Relaxed structures from a DFT study of gaseous InMeF(dmp); name: (3-dimethylaminopropyl)fluoro(methyl)indium

They can include metastable forms and fragments. An ion may have rearranged or come apart. Learned potentials proposed many of the starting structures.

The neutral form of InMeF(dmp) (6 C, 1 F, 15 H, 1 In and 1 N atoms, singlet), relaxed in ωB97X-D3(BJ):
24
pbc="F F F"
In -1.244 -0.946 0.226
C -1.291 -1.639 2.243
H -1.397 -0.779 2.922
H -2.156 -2.301 2.401
H -0.38 -2.194 2.515
F -2.741 0.366 -0.084
C -0.486 -1.464 -1.72
C 0.745 -0.574 -1.956
C 0.583 0.822 -1.345
N 0.34 0.77 0.115
C -0.221 2.035 0.608
C 1.546 0.406 0.864
H -0.239 -2.527 -1.853
H -1.282 -1.217 -2.44
H 1.648 -1.053 -1.541
H 0.954 -0.439 -3.032
H 1.463 1.46 -1.552
H -0.298 1.307 -1.793
H -1.186 2.215 0.117
H 0.471 2.876 0.421
H -0.399 1.955 1.69
H 2.345 1.159 0.729
H 1.303 0.332 1.933
H 1.924 -0.57 0.531

The cation of InMeF(dmp) (6 C, 1 F, 15 H, 1 In and 1 N atoms, charge +1, doublet), relaxed in ωB97X-D3(BJ):
24
pbc="F F F"
In -1.359 -0.524 0.551
C -1.295 -1.936 2.108
H -1.522 -1.429 3.056
H -2.049 -2.712 1.92
H -0.296 -2.389 2.157
F -2.641 0.586 -0.395
C -0.541 -1.474 -1.63
C 0.708 -0.67 -1.811
C 0.582 0.78 -1.337
N 0.33 0.875 0.129
C -0.093 2.255 0.477
C 1.525 0.497 0.918
H -0.476 -2.557 -1.474
H -1.477 -1.096 -2.067
H 1.575 -1.174 -1.358
H 0.92 -0.641 -2.899
H 1.492 1.351 -1.583
H -0.27 1.261 -1.84
H -1.02 2.497 -0.059
H 0.696 2.974 0.205
H -0.273 2.321 1.559
H 2.371 1.161 0.677
H 1.298 0.586 1.989
H 1.815 -0.541 0.707

The anion of InMeF(dmp) (6 C, 1 F, 15 H, 1 In and 1 N atoms, charge -1, doublet), relaxed in ωB97X-D3(BJ):
24
pbc="F F F"
In -2.289 -0.016 0.297
C -1.652 -1.979 1.097
H -0.962 -1.806 1.942
H -2.508 -2.573 1.454
H -1.121 -2.558 0.32
F -1.741 1.436 1.687
C -1.561 0.89 -1.604
C -0.057 0.849 -1.89
C 0.799 1.155 -0.658
N 0.768 0.087 0.334
C 1.16 0.549 1.652
C 1.529 -1.076 -0.066
H -2.128 0.449 -2.443
H -1.896 1.94 -1.522
H 0.228 -0.139 -2.293
H 0.23 1.575 -2.679
H 1.853 1.378 -0.956
H 0.396 2.059 -0.174
H 0.462 1.333 1.977
H 2.21 0.928 1.671
H 1.084 -0.283 2.369
H 2.618 -0.853 -0.179
H 1.415 -1.87 0.687
H 1.162 -1.474 -1.023

The neutral form of InF(dmp) (5 C, 1 F, 12 H, 1 In and 1 N atoms, doublet), relaxed in ωB97X-D3(BJ):
20
pbc="F F F"
In 0.278 1.309 -1.704
F 1.58 0.032 -2.561
C -1.656 0.255 -1.618
C -1.715 -0.417 -0.244
C -0.345 -0.907 0.238
N 0.639 0.189 0.37
C 2.006 -0.341 0.458
C 0.342 1.058 1.511
H -2.519 0.907 -1.807
H -1.589 -0.488 -2.43
H -2.388 -1.292 -0.254
H -2.143 0.274 0.5
H 0.065 -1.611 -0.504
H -0.432 -1.446 1.201
H 2.239 -0.888 -0.464
H 2.12 -1.002 1.338
H 2.715 0.494 0.548
H 1.085 1.867 1.557
H -0.651 1.513 1.399
H 0.369 0.494 2.463

The cation of InF(dmp) (5 C, 1 F, 12 H, 1 In and 1 N atoms, charge +1, singlet), relaxed in ωB97X-D3(BJ):
20
pbc="F F F"
In 0.253 0.997 -1.684
F 1.821 2.024 -2.001
C -1.617 0.037 -1.705
C -1.779 -0.417 -0.246
C -0.478 -0.956 0.369
N 0.626 0.044 0.317
C 1.957 -0.595 0.429
C 0.473 1.087 1.357
H -2.41 0.713 -2.05
H -1.548 -0.806 -2.409
H -2.533 -1.218 -0.191
H -2.174 0.409 0.365
H -0.143 -1.839 -0.198
H -0.639 -1.274 1.412
H 2.083 -1.339 -0.37
H 2.062 -1.1 1.403
H 2.738 0.171 0.331
H 1.268 1.838 1.242
H -0.504 1.582 1.265
H 0.545 0.641 2.363

The anion of InF(dmp) (5 C, 1 F, 12 H, 1 In and 1 N atoms, charge -1, singlet), relaxed in ωB97X-D3(BJ):
20
pbc="F F F"
In 0.36 1.463 -1.888
F 1.333 -0.345 -2.505
C -1.616 0.3 -1.617
C -1.689 -0.407 -0.259
C -0.316 -0.897 0.212
N 0.644 0.193 0.413
C 2.01 -0.304 0.481
C 0.321 1.038 1.546
H -2.518 0.92 -1.783
H -1.576 -0.45 -2.43
H -2.359 -1.295 -0.252
H -2.114 0.27 0.505
H 0.107 -1.542 -0.574
H -0.403 -1.5 1.148
H 2.242 -0.814 -0.465
H 2.157 -0.995 1.342
H 2.704 0.544 0.591
H 1.055 1.856 1.612
H -0.671 1.493 1.415
H 0.328 0.474 2.507
